Relaxed crystal structures

MgHfN2 (I41/amd), relaxed in r2SCAN+rVV10:
{"group": "I4_1/amd", "origin": 2, "cell": {"a": 4.412, "c": 9.108}, "sites": [["Mg", "4a", 0, 0.75, 0.125], ["Hf", "4b", 0, 0.25, 0.375], ["N", "8e", 0, 0.25, 0.1347]]}
